Relaxed crystal structures

CaCu2O2 (P41212), relaxed in r2SCAN:
{"group": "P4_12_12", "cell": {"a": 5.629, "c": 8.82}, "sites": [["Ca", "4a", 0.2206, 0.2206, 0], ["Cu", "8b", 0.0107, 0.2511, 0.3735], ["O", "8b", 0.2627, 0.3119, 0.247]]}

CaCu2O2 (Pnma), relaxed in r2SCAN:
{"group": "Pnma", "cell": {"a": 6.089, "b": 5.082, "c": 8.812}, "sites": [["Ca", "4c", 0.0298, 0.25, 0.3722], ["Cu", "4a", 0, 0, 0], ["Cu", "4c", 0.2417, 0.25, 0.7442], ["O", "4c", 0.3984, 0.25, 0.3671], ["O", "4c", 0.4864, 0.25, 0.8706]]}
